Relaxed structures from a DFT study of these cases:
- the reaction Hf(NMe2)4 → Hf(NMe2)3* + NMe2* (Hf(NMe2)4 = tetrakis(dimethylamido)hafnium) at a full inhibitor layer of acetic acid (bound by AcOH → C2H3O2* + ½ H2; 6.7 per nm²), less one molecule per cell, on bare Cu(111)
- the reaction [C2H3O2]* + Hf(NMe2)4 → NMe2* + [C2H3O2]Hf(NMe2)3* (Hf(NMe2)4 = tetrakis(dimethylamido)hafnium) at a full inhibitor layer of acetic acid (bound by AcOH → C2H3O2* + ½ H2; 6.7 per nm²), less one molecule per cell, on bare Cu(111)
- the reaction Hf(NMe2)4 → C8H23HfN4* + H* (by C-H scission; Hf(NMe2)4 = tetrakis(dimethylamido)hafnium) at a full inhibitor layer of acetic acid (bound by AcOH → C2H3O2* + ½ H2; 6.7 per nm²), less one molecule per cell, on bare Cu(111)
- the reaction Hf(NMe2)4 → C8H23HfN4* + H* (by C-H scission; Hf(NMe2)4 = tetrakis(dimethylamido)hafnium) at a full inhibitor layer of acetic acid (bound by AcOH → C2H3O2* + ½ H2; 6.7 per nm²) on bare Cu(111)
- tetrakis(dimethylamido)hafnium adsorbed on a full inhibitor layer of acetic acid (bound by AcOH → C2H3O2* + ½ H2; 6.7 per nm²) on bare Cu(111)
- tetrakis(dimethylamido)hafnium adsorbed on a full inhibitor layer of acetic acid (bound by AcOH → C2H3O2* + ½ H2; 6.7 per nm²), less one molecule per cell, on bare Cu(111)
- the reaction [C2H3O2]* + Hf(NMe2)4 → NMe2* + [C2H3O2]Hf(NMe2)3* (Hf(NMe2)4 = tetrakis(dimethylamido)hafnium) at a full inhibitor layer of acetic acid (bound by AcOH → C2H3O2* + ½ H2; 6.7 per nm²) on bare Cu(111)

They can include metastable forms and reference structures, such as a clean host or a free molecule. Learned potentials proposed many of the starting structures, and made any amorphous part.

A slab (C20Cu108H30O20), relaxed in r2SCAN+rVV10 with the first 54 atoms held:
178
Lattice="13.0813 0 0 -6.5407 11.3288 0 0 0 25" pbc="T T F"
Cu 2.907 0 6
Cu 7.267 0 6
Cu 11.628 0 6
Cu 0.727 1.259 6
Cu 5.087 1.259 6
Cu 9.448 1.259 6
Cu -1.454 2.518 6
Cu 2.907 2.518 6
Cu 7.267 2.518 6
Cu 0.727 3.776 6
Cu 5.087 3.776 6
Cu 9.448 3.776 6
Cu -1.454 5.035 6
Cu 2.907 5.035 6
Cu 7.267 5.035 6
Cu -3.634 6.294 6
Cu 0.727 6.294 6
Cu 5.087 6.294 6
Cu -1.454 7.553 6
Cu 2.907 7.553 6
Cu 7.267 7.553 6
Cu -3.634 8.811 6
Cu 0.727 8.811 6
Cu 5.087 8.811 6
Cu -5.814 10.07 6
Cu -1.453 10.07 6
Cu 2.907 10.07 6
Cu 1.454 0 8.056
Cu 5.814 0 8.056
Cu 10.174 0 8.056
Cu -0.727 1.259 8.056
Cu 3.634 1.259 8.056
Cu 7.994 1.259 8.056
Cu 1.454 2.518 8.056
Cu 5.814 2.518 8.056
Cu 10.174 2.518 8.056
Cu -0.727 3.776 8.056
Cu 3.634 3.776 8.056
Cu 7.994 3.776 8.056
Cu -2.907 5.035 8.056
Cu 1.454 5.035 8.056
Cu 5.814 5.035 8.056
Cu -0.727 6.294 8.056
Cu 3.634 6.294 8.056
Cu 7.994 6.294 8.056
Cu -2.907 7.553 8.056
Cu 1.454 7.553 8.056
Cu 5.814 7.553 8.056
Cu -5.087 8.811 8.056
Cu -0.727 8.811 8.056
Cu 3.634 8.811 8.056
Cu -2.907 10.07 8.056
Cu 1.454 10.07 8.056
Cu 5.814 10.07 8.056
Cu 6.51 1.246 10.068
Cu 10.908 1.242 10.121
Cu 4.336 2.494 10.139
Cu 8.724 2.49 10.068
Cu 2.155 3.735 10.085
Cu 6.536 3.748 10.072
Cu 10.898 3.76 10.124
Cu -0.022 5.009 10.122
Cu 4.364 5.018 10.078
Cu 8.695 5.008 10.088
Cu -2.183 6.286 10.075
Cu 2.156 6.279 10.091
Cu 6.523 6.292 10.128
Cu 4.35 7.534 10.134
Cu 0.001 7.552 10.079
Cu 8.698 7.56 10.09
Cu -2.204 8.807 10.133
Cu 2.193 8.784 10.078
Cu -0.025 10.047 10.07
Cu 4.372 10.06 10.129
Cu -2.208 11.311 10.128
Cu 2.188 11.309 10.081
Cu 2.169 1.246 10.157
Cu -0.001 2.492 10.159
Cu 6.542 8.792 10.156
Cu -4.385 10.053 10.172
Cu 6.54 11.31 10.188
Cu 2.905 5.015 12.016
Cu 9.428 6.251 12.028
Cu 0.709 11.32 12.029
Cu 9.421 1.201 12.118
Cu 7.246 2.447 12.064
Cu 5.115 3.753 12.094
Cu 9.414 3.782 12.115
Cu 7.252 4.992 12.118
Cu 0.702 6.292 12.115
Cu -1.436 7.543 12.081
Cu 0.746 8.834 12.071
Cu 5.058 8.773 12.137
Cu 2.9 10.045 12.102
Cu 11.584 0.004 12.209
Cu 5.098 1.246 12.158
Cu 0.741 1.251 12.231
Cu 11.62 2.526 12.152
Cu 2.927 2.551 12.202
Cu 0.717 3.801 12.162
Cu -1.535 5.028 12.166
Cu 5.035 6.269 12.173
Cu 2.862 7.473 12.155
Cu 7.279 7.473 12.194
Cu -3.616 8.749 12.186
Cu -1.427 10.05 12.154
Cu -3.634 11.302 12.164
Cu 7.24 10.013 12.254
O 8.688 2.517 13.536
O 6.269 4.218 13.82
O -0.353 7.134 13.802
O 1.829 9.596 13.771
O 2.87 0.037 14.099
O 11.258 0.28 14.149
O 5.517 1.122 14.068
O 11.558 2.499 14.094
O 3.075 3.268 14.1
O 1.076 4.293 14.051
O 7.76 7.006 14.118
O 2.517 7.504 14.149
O -3.452 8.253 14.101
O 5.011 8.817 14.063
O -1.044 10.203 14.066
O 0.987 1.247 14.194
O -1.69 5.382 14.155
O 4.921 5.967 14.157
O 7.028 9.778 14.224
C 2.13 3.917 14.637
C 5.61 5.02 14.582
C -0.956 6.303 14.571
C 2.175 8.631 14.553
C -1.009 11.324 14.646
C 1.954 0.633 14.723
C 11.451 1.401 14.703
C -4.333 7.567 14.682
C 5.984 9.276 14.718
C 8.615 2.466 14.872
H 8.443 4.583 15.053
H 10.037 3.938 15.382
O 8.345 1.442 15.461
C 8.97 3.761 15.538
C -0.742 6.499 16.04
C 2.106 8.94 16.015
C 2.272 4.327 16.076
C 5.719 4.778 16.056
H 2.527 5.391 16.079
C -0.897 11.322 16.143
C 2.074 0.649 16.222
C 11.51 1.432 16.205
H 0.331 6.526 16.231
C -4.17 7.355 16.164
C 5.865 9.174 16.215
H 2.527 9.931 16.186
H 5.663 3.708 16.257
H -3.567 6.457 16.313
H -1.152 7.471 16.321
H 1.052 8.985 16.299
H 6.704 0.054 16.393
H 6.701 5.125 16.381
H 2.833 1.388 16.488
H -1.153 2.377 16.548
H 5.729 8.123 16.476
H 4.967 9.705 16.531
H 12.11 0.599 16.564
H 5.157 0.874 16.558
H 10.498 1.312 16.596
H 8.739 3.716 16.6
H 3.061 3.769 16.573
H 1.322 4.199 16.593
H 4.952 5.327 16.595
H -1.209 5.705 16.619
H 7.947 7.2 16.643
H -3.649 8.199 16.611
H 2.619 8.181 16.602
H -1.327 10.411 16.555
H -4.121 11.007 16.574
H 1.134 0.925 16.693
H 6.74 9.58 16.718

A slab (C28Cu108H54HfN4O20), relaxed in r2SCAN+rVV10 with the first 54 atoms held:
215
Lattice="13.0813 0 0 -6.5407 11.3288 0 0 0 30" pbc="T T F"
Cu 2.907 0 6
Cu 7.267 0 6
Cu 11.628 0 6
Cu 0.727 1.259 6
Cu 5.087 1.259 6
Cu 9.448 1.259 6
Cu -1.454 2.518 6
Cu 2.907 2.518 6
Cu 7.267 2.518 6
Cu 0.727 3.776 6
Cu 5.087 3.776 6
Cu 9.448 3.776 6
Cu -1.454 5.035 6
Cu 2.907 5.035 6
Cu 7.267 5.035 6
Cu -3.634 6.294 6
Cu 0.727 6.294 6
Cu 5.087 6.294 6
Cu -1.454 7.553 6
Cu 2.907 7.553 6
Cu 7.267 7.553 6
Cu -3.634 8.811 6
Cu 0.727 8.811 6
Cu 5.087 8.811 6
Cu -5.814 10.07 6
Cu -1.453 10.07 6
Cu 2.907 10.07 6
Cu 1.454 0 8.056
Cu 5.814 0 8.056
Cu 10.174 0 8.056
Cu -0.727 1.259 8.056
Cu 3.634 1.259 8.056
Cu 7.994 1.259 8.056
Cu 1.454 2.518 8.056
Cu 5.814 2.518 8.056
Cu 10.174 2.518 8.056
Cu -0.727 3.776 8.056
Cu 3.634 3.776 8.056
Cu 7.994 3.776 8.056
Cu -2.907 5.035 8.056
Cu 1.454 5.035 8.056
Cu 5.814 5.035 8.056
Cu -0.727 6.294 8.056
Cu 3.634 6.294 8.056
Cu 7.994 6.294 8.056
Cu -2.907 7.553 8.056
Cu 1.454 7.553 8.056
Cu 5.814 7.553 8.056
Cu -5.087 8.811 8.056
Cu -0.727 8.811 8.056
Cu 3.634 8.811 8.056
Cu -2.907 10.07 8.056
Cu 1.454 10.07 8.056
Cu 5.814 10.07 8.056
Cu 6.517 1.212 10.082
Cu 10.898 1.242 10.122
Cu 4.348 2.485 10.138
Cu 8.726 2.497 10.076
Cu 2.161 3.731 10.095
Cu 6.543 3.727 10.083
Cu 10.889 3.761 10.135
Cu -0.022 5.006 10.13
Cu 4.364 5.007 10.078
Cu 8.698 5.005 10.085
Cu -2.173 6.286 10.072
Cu 2.143 6.27 10.059
Cu 6.523 6.276 10.125
Cu 4.377 7.537 10.087
Cu 0.006 7.573 10.088
Cu 8.699 7.56 10.085
Cu -2.199 8.811 10.131
Cu 2.174 8.825 10.06
Cu -0.003 10.073 10.106
Cu 4.362 10.071 10.126
Cu -2.202 11.309 10.118
Cu 2.154 11.323 10.102
Cu 2.17 1.244 10.158
Cu 0.002 2.493 10.165
Cu 6.54 8.795 10.151
Cu -4.383 10.048 10.17
Cu 6.541 11.312 10.185
Cu 7.26 2.391 12.04
Cu 2.886 5.059 12.021
Cu 9.44 6.261 12.006
Cu 2.874 7.523 12.001
Cu 5.098 1.232 12.138
Cu 9.432 1.238 12.087
Cu -1.459 2.53 12.147
Cu 5.115 3.752 12.094
Cu 7.242 4.978 12.112
Cu 0.735 6.316 12.117
Cu -1.419 7.545 12.085
Cu 0.764 8.842 12.107
Cu 5.042 8.771 12.129
Cu -1.412 10.044 12.109
Cu 2.905 10.074 12.085
Cu 11.588 0.007 12.2
Cu 0.751 1.248 12.241
Cu 2.931 2.566 12.191
Cu 0.73 3.81 12.188
Cu 9.397 3.788 12.152
Cu -1.514 5.033 12.158
Cu 5 6.28 12.169
Cu 7.262 7.462 12.168
Cu -3.623 8.738 12.201
Cu 7.233 10.004 12.245
Cu -3.631 11.287 12.155
O 8.274 1.62 13.718
O -0.32 7.071 13.843
O 1.865 9.588 13.776
O 6.12 4.181 13.854
O -0.983 10.177 13.987
O 5.453 1.095 14.057
O 11.569 2.481 14.09
O 3.085 3.152 14.13
O 8.986 3.704 14.141
O 1.109 4.227 14.119
O -1.71 5.346 14.147
O 7.654 6.984 14.095
O -3.495 8.136 14.117
O 4.987 8.797 14.079
O -3.675 11.287 14.097
O 11.285 0.255 14.162
O 1.004 1.2 14.229
O 4.822 5.972 14.188
O 7.008 9.756 14.232
C 8.525 2.605 14.505
C 5.536 5.035 14.604
C -0.979 6.253 14.582
C -1 11.287 14.587
C 1.974 0.576 14.731
C 11.457 1.387 14.691
C 2.148 3.789 14.683
C 8.698 7.427 14.658
C 5.973 9.247 14.721
H 1.667 7.257 14.854
C 2.165 9.323 14.967
H 3.366 7.618 15.192
C 2.333 7.909 15.417
O 2.331 10.283 15.796
C 8.184 2.371 15.947
H 7.097 2.416 16.021
C 5.753 4.866 16.08
H 9.259 5.979 16.077
C -0.801 6.423 16.064
C 8.905 7.015 16.094
C -0.899 11.209 16.09
C 2.135 0.571 16.232
H 8.485 1.363 16.231
C 11.537 1.423 16.196
C 2.292 4.103 16.154
H 2.639 5.137 16.238
C 5.878 9.123 16.224
H 6.825 4.898 16.275
H 0.217 6.112 16.302
H -0.903 7.478 16.327
H 0.12 10.914 16.348
H 5.382 3.885 16.383
H -1.586 10.439 16.443
H 12.433 0.878 16.492
H 3.11 0.998 16.47
H 2.15 7.826 16.491
H 5.756 8.067 16.477
H 5.414 0.839 16.554
H 10.672 0.899 16.619
H 11.577 2.448 16.563
H 8.636 3.127 16.589
H 3.022 3.451 16.628
H 1.324 4.021 16.648
H 5.245 5.647 16.642
H -1.505 5.808 16.619
H 7.961 7.044 16.636
H -3.432 7.645 16.577
H 4.975 9.651 16.558
H -4.407 10.865 16.58
H 1.356 1.145 16.73
H 6.754 9.533 16.721
Cu 2.933 10.462 17.477
H 3.867 6.862 17.74
H 1.471 6.183 18.059
H 0.299 9.377 18.308
H 11.95 0.333 18.713
H 9.913 1.744 18.729
C 3.881 7.045 18.822
H -0.812 10.618 18.878
H 4.646 7.808 19.01
C 1.566 6.463 19.114
H -1.13 8.906 19.24
C -0.341 9.667 19.156
H 5.307 9.976 19.222
N 3.445 10.992 19.2
H 8.39 1.053 19.318
H 4.209 6.119 19.317
N 2.585 7.475 19.308
C 9.475 1.028 19.434
C 4.905 10.975 19.4
H 0.594 6.824 19.458
H 1.808 5.548 19.673
Hf 2.371 9.32 20.087
H 9.73 1.36 20.449
N 0.438 9.782 20.38
H 5.147 11.27 20.428
H -0.86 11.115 21.376
C -0.368 10.143 21.521
H -1.16 9.402 21.703
H 3.977 7.246 21.91
N 3.258 9.209 21.898
H 2.665 11.208 22.204
H 0.248 10.202 22.42
C 3.969 8.131 22.548
C 3.22 10.408 22.71
H 5.011 8.408 22.766
H 4.227 10.794 22.928
H 3.498 7.858 23.503
H 2.72 10.231 23.674

A slab (C26Cu108H51HfN4O18), relaxed in r2SCAN+rVV10 with the first 54 atoms held:
208
Lattice="13.0813 0 0 -6.5407 11.3288 0 0 0 30" pbc="T T F"
Cu 2.907 0 6
Cu 7.267 0 6
Cu 11.628 0 6
Cu 0.727 1.259 6
Cu 5.087 1.259 6
Cu 9.448 1.259 6
Cu -1.454 2.518 6
Cu 2.907 2.518 6
Cu 7.267 2.518 6
Cu 0.727 3.776 6
Cu 5.087 3.776 6
Cu 9.448 3.776 6
Cu -1.454 5.035 6
Cu 2.907 5.035 6
Cu 7.267 5.035 6
Cu -3.634 6.294 6
Cu 0.727 6.294 6
Cu 5.087 6.294 6
Cu -1.454 7.553 6
Cu 2.907 7.553 6
Cu 7.267 7.553 6
Cu -3.634 8.811 6
Cu 0.727 8.811 6
Cu 5.087 8.811 6
Cu -5.814 10.07 6
Cu -1.453 10.07 6
Cu 2.907 10.07 6
Cu 1.454 0 8.056
Cu 5.814 0 8.056
Cu 10.174 0 8.056
Cu -0.727 1.259 8.056
Cu 3.634 1.259 8.056
Cu 7.994 1.259 8.056
Cu 1.454 2.518 8.056
Cu 5.814 2.518 8.056
Cu 10.174 2.518 8.056
Cu -0.727 3.776 8.056
Cu 3.634 3.776 8.056
Cu 7.994 3.776 8.056
Cu -2.907 5.035 8.056
Cu 1.454 5.035 8.056
Cu 5.814 5.035 8.056
Cu -0.727 6.294 8.056
Cu 3.634 6.294 8.056
Cu 7.994 6.294 8.056
Cu -2.907 7.553 8.056
Cu 1.454 7.553 8.056
Cu 5.814 7.553 8.056
Cu -5.087 8.811 8.056
Cu -0.727 8.811 8.056
Cu 3.634 8.811 8.056
Cu -2.907 10.07 8.056
Cu 1.454 10.07 8.056
Cu 5.814 10.07 8.056
Cu 6.512 1.241 10.07
Cu 10.893 1.242 10.084
Cu 0.019 2.5 10.129
Cu 4.346 2.498 10.147
Cu 8.732 2.509 10.079
Cu 2.163 3.744 10.091
Cu 6.538 3.747 10.079
Cu 10.884 3.779 10.132
Cu -0.018 5.007 10.127
Cu 4.366 5.022 10.082
Cu 8.695 4.999 10.106
Cu -2.182 6.278 10.077
Cu 2.159 6.296 10.096
Cu 6.524 6.288 10.129
Cu -0.008 7.539 10.058
Cu 8.696 7.557 10.09
Cu -2.206 8.806 10.13
Cu 2.193 8.801 10.086
Cu 4.351 10.04 10.117
Cu -0.027 10.055 10.062
Cu -6.514 11.308 10.133
Cu -2.206 11.316 10.133
Cu 2.183 11.31 10.091
Cu 2.182 1.252 10.157
Cu 4.352 7.54 10.153
Cu 6.533 8.795 10.165
Cu -4.376 10.051 10.177
Cu 7.285 2.448 12.04
Cu 2.897 5.04 12.017
Cu 9.441 6.251 12.021
Cu 0.723 8.819 12.022
Cu 0.707 11.283 12.037
Cu 11.61 0.01 12.077
Cu 9.487 1.246 12.114
Cu 11.622 2.492 12.088
Cu 5.12 3.761 12.107
Cu 7.269 4.979 12.127
Cu 0.707 6.294 12.109
Cu -1.449 7.528 12.07
Cu -1.433 10.042 12.145
Cu 5.107 1.249 12.177
Cu 0.703 1.263 12.207
Cu 2.925 2.557 12.2
Cu 0.702 3.785 12.183
Cu 9.448 3.764 12.218
Cu -1.511 4.992 12.198
Cu 5.021 6.291 12.176
Cu 2.845 7.535 12.171
Cu 7.271 7.482 12.178
Cu -3.624 8.755 12.197
Cu 5.053 8.818 12.183
Cu 7.232 10.039 12.244
Cu 2.877 10.076 12.166
Cu -3.637 11.314 12.174
O 8.264 1.629 13.734
O 6.231 4.213 13.83
O -0.339 7.149 13.763
O -0.996 10.183 14.05
O 2.836 0.066 14.116
O 5.42 1.099 14.122
O 0.964 1.298 14.15
O 3.114 3.277 14.089
O 1.125 4.319 14.067
O 7.703 7.014 14.088
O 2.495 7.669 14.108
O -3.451 8.169 14.099
O 5.049 8.907 14.14
O 2.345 9.913 14.07
O 9.148 3.616 14.244
O -1.61 5.364 14.192
O 4.937 6.006 14.161
O 7.087 9.819 14.226
H 10.807 1.583 14.645
C 8.556 2.567 14.57
C 2.205 3.973 14.627
C 5.649 5.076 14.586
C -0.908 6.325 14.569
C 1.897 0.655 14.71
C 8.75 7.454 14.651
C 2.388 8.794 14.664
C -1.061 11.29 14.66
C 6.07 9.302 14.76
H 12.073 0.446 15.038
C 11.153 0.893 15.432
H 10.397 0.115 15.546
H -1.488 3.537 15.804
H 2.793 5.515 15.918
H 7.033 2.247 15.968
C 8.122 2.31 15.976
H 0.024 2.641 15.964
C 2.439 4.484 16.021
H 9.417 6.028 16.036
C -0.676 6.589 16.023
C 5.869 4.915 16.059
C 8.981 7.031 16.075
C 1.906 0.623 16.213
H 0.398 6.543 16.204
H -1.001 7.608 16.244
C 2.255 8.827 16.162
C -1.023 11.216 16.163
H 8.505 1.336 16.286
H 6.941 4.955 16.251
C 6.046 9.154 16.26
C -0.939 2.835 16.447
H 5.517 3.93 16.367
H 1.191 8.898 16.403
H 3.198 3.898 16.533
H 5.622 8.184 16.52
H -1.619 10.368 16.499
H 0.011 11.052 16.474
H 0.895 0.712 16.606
H 5.156 0.811 16.61
H 2.493 1.472 16.574
H 1.509 4.488 16.587
H 5.353 5.691 16.619
H 8.04 6.972 16.618
H -3.407 7.702 16.577
H 2.656 7.918 16.606
H 2.752 9.707 16.573
H -4.161 11.036 16.564
N 11.383 1.607 16.668
H 8.461 3.085 16.656
H -1.197 5.872 16.652
H 7.042 9.271 16.682
H 5.392 9.927 16.675
H -0.733 3.341 17.406
H 10.136 4.459 17.542
H 8.634 4.703 18.449
C 9.707 4.464 18.546
H 1.213 10.508 18.451
Hf 10.885 1.494 18.621
H -6.328 11.016 18.593
H 7.888 0.928 18.705
H 3.212 9.084 18.872
N 3.148 11.199 18.964
H -2.914 5.291 19.109
C 1.705 11.284 19.057
N 9.915 3.191 19.189
H 1.473 0.712 19.287
H 4.718 9.862 19.384
C 0.483 0.267 19.481
C 3.628 9.922 19.451
N -0.516 1.27 19.77
H 1.353 11.151 20.092
H -5.938 10.887 20.316
C 9.32 3.135 20.509
H 8.23 3.288 20.476
H 3.352 9.757 20.505
H 0.799 2.578 20.791
C -0.158 2.051 20.933
H 9.495 2.156 20.975
H -0.919 2.805 21.145
H 9.74 3.897 21.184
H -0.047 1.421 21.829

A slab (C26Cu108H51HfN4O18), relaxed in r2SCAN+rVV10 with the first 54 atoms held:
208
Lattice="13.0813 0 0 -6.5407 11.3288 0 0 0 30" pbc="T T F"
Cu 2.907 0 6
Cu 7.267 0 6
Cu 11.628 0 6
Cu 0.727 1.259 6
Cu 5.087 1.259 6
Cu 9.448 1.259 6
Cu -1.454 2.518 6
Cu 2.907 2.518 6
Cu 7.267 2.518 6
Cu 0.727 3.776 6
Cu 5.087 3.776 6
Cu 9.448 3.776 6
Cu -1.454 5.035 6
Cu 2.907 5.035 6
Cu 7.267 5.035 6
Cu -3.634 6.294 6
Cu 0.727 6.294 6
Cu 5.087 6.294 6
Cu -1.454 7.553 6
Cu 2.907 7.553 6
Cu 7.267 7.553 6
Cu -3.634 8.811 6
Cu 0.727 8.811 6
Cu 5.087 8.811 6
Cu -5.814 10.07 6
Cu -1.453 10.07 6
Cu 2.907 10.07 6
Cu 1.454 0 8.056
Cu 5.814 0 8.056
Cu 10.174 0 8.056
Cu -0.727 1.259 8.056
Cu 3.634 1.259 8.056
Cu 7.994 1.259 8.056
Cu 1.454 2.518 8.056
Cu 5.814 2.518 8.056
Cu 10.174 2.518 8.056
Cu -0.727 3.776 8.056
Cu 3.634 3.776 8.056
Cu 7.994 3.776 8.056
Cu -2.907 5.035 8.056
Cu 1.454 5.035 8.056
Cu 5.814 5.035 8.056
Cu -0.727 6.294 8.056
Cu 3.634 6.294 8.056
Cu 7.994 6.294 8.056
Cu -2.907 7.553 8.056
Cu 1.454 7.553 8.056
Cu 5.814 7.553 8.056
Cu -5.087 8.811 8.056
Cu -0.727 8.811 8.056
Cu 3.634 8.811 8.056
Cu -2.907 10.07 8.056
Cu 1.454 10.07 8.056
Cu 5.814 10.07 8.056
Cu 6.502 1.235 10.064
Cu 10.887 1.234 10.08
Cu 0.011 2.491 10.124
Cu 4.338 2.49 10.144
Cu 8.726 2.502 10.078
Cu 2.154 3.731 10.09
Cu 6.533 3.74 10.075
Cu 10.878 3.772 10.128
Cu -0.024 5 10.125
Cu 4.363 5.011 10.08
Cu 8.693 4.992 10.104
Cu -2.18 6.275 10.078
Cu 2.152 6.276 10.088
Cu 6.522 6.278 10.124
Cu -0.003 7.544 10.077
Cu 4.35 7.528 10.141
Cu 8.693 7.547 10.09
Cu -2.211 8.796 10.13
Cu 2.184 8.782 10.085
Cu -0.032 10.042 10.072
Cu 4.348 10.031 10.1
Cu -6.518 11.296 10.127
Cu -2.214 11.306 10.134
Cu 2.174 11.303 10.08
Cu 2.176 1.241 10.153
Cu 6.53 8.784 10.161
Cu -4.382 10.039 10.176
Cu 7.275 2.443 12.037
Cu 2.898 5.013 12.013
Cu 9.44 6.241 12.023
Cu 0.695 11.301 12.027
Cu 9.478 1.229 12.11
Cu 11.611 2.482 12.082
Cu 5.116 3.749 12.106
Cu 7.267 4.969 12.121
Cu 0.702 6.284 12.111
Cu -1.441 7.526 12.079
Cu 2.856 7.483 12.146
Cu 0.743 8.835 12.076
Cu -1.443 10.037 12.147
Cu 2.892 10.059 12.124
Cu 5.06 11.326 12.067
Cu 5.094 1.239 12.176
Cu 0.69 1.252 12.197
Cu 2.915 2.542 12.198
Cu 9.44 3.748 12.218
Cu 0.693 3.777 12.183
Cu -1.519 4.985 12.192
Cu 5.031 6.274 12.168
Cu 7.265 7.472 12.175
Cu -3.627 8.741 12.198
Cu 5.034 8.805 12.17
Cu 7.217 10.022 12.246
Cu -3.655 11.302 12.178
O 8.272 1.578 13.742
O 6.217 4.192 13.836
O -0.349 7.131 13.791
O 1.935 9.654 13.884
O 2.786 0.057 14.124
O 5.393 1.084 14.121
O 0.914 1.289 14.145
O 3.09 3.27 14.085
O 1.089 4.289 14.081
O 7.692 7.014 14.086
O 2.528 7.505 14.118
O -3.475 8.19 14.11
O 4.93 9.011 14.125
O -1.105 10.163 14.066
O 9.123 3.584 14.242
O -1.644 5.353 14.183
O 4.965 6.016 14.157
O 7.024 9.788 14.232
H 10.788 1.578 14.645
C 8.535 2.533 14.569
C 2.177 3.956 14.63
C 5.654 5.07 14.587
C -0.94 6.306 14.578
C 2.213 8.619 14.588
C 1.845 0.648 14.711
C 8.726 7.474 14.657
C -1.135 11.275 14.666
C 5.974 9.331 14.754
H 12.041 0.439 15.066
C 11.118 0.893 15.441
H 10.357 0.117 15.55
H -1.557 3.538 15.806
H 6.98 2.235 15.93
H 2.81 5.495 15.9
C 8.069 2.294 15.967
H -0.036 2.662 15.98
C 2.426 4.476 16.018
C -0.738 6.556 16.04
C 5.867 4.914 16.061
H 9.361 6.064 16.075
C 8.937 7.072 16.091
C 2.105 8.79 16.074
C 1.845 0.625 16.214
H 0.331 6.495 16.249
C 5.936 9.14 16.249
C -1.108 11.216 16.169
H 8.439 1.323 16.301
H 6.939 4.953 16.257
H -1.058 7.575 16.262
H 1.051 8.931 16.323
H 5.513 3.93 16.372
H 2.639 9.69 16.384
C -1.005 2.846 16.456
H 3.168 3.876 16.538
H 5.653 8.107 16.454
H -1.696 10.365 16.512
H -0.073 11.071 16.489
H 0.829 0.703 16.597
H 5.059 0.812 16.603
H 2.413 1.488 16.574
H 8.393 3.077 16.645
H 1.497 4.515 16.584
H 5.35 5.692 16.617
H 7.988 7.033 16.622
H -3.451 7.744 16.59
H 2.495 7.921 16.599
H -4.212 11.049 16.576
N 11.329 1.612 16.676
H -1.281 5.84 16.651
H 6.899 9.37 16.701
H 5.165 9.784 16.676
H -0.813 3.358 17.414
H 10.034 4.453 17.566
H 8.507 4.659 18.438
H 1.168 10.426 18.396
Hf 10.799 1.481 18.619
C 9.58 4.437 18.559
H -6.351 11.08 18.585
H 7.792 0.841 18.694
H 3.233 9.053 18.765
N 3.084 11.16 18.918
C 1.64 11.201 19.019
H 10.012 5.264 19.144
N 9.795 3.158 19.188
H 1.4 0.815 19.31
H 4.696 9.873 19.331
C 3.604 9.888 19.377
C 0.431 0.322 19.486
N -0.615 1.271 19.792
H 1.297 11.031 20.052
H -5.963 10.929 20.306
H 8.076 3.205 20.433
H 3.315 9.681 20.419
C 9.168 3.072 20.492
H 9.348 2.09 20.948
H 0.628 2.583 20.896
C -0.314 2.018 20.992
H -1.106 2.737 21.213
H 9.555 3.831 21.189
H -0.203 1.358 21.867
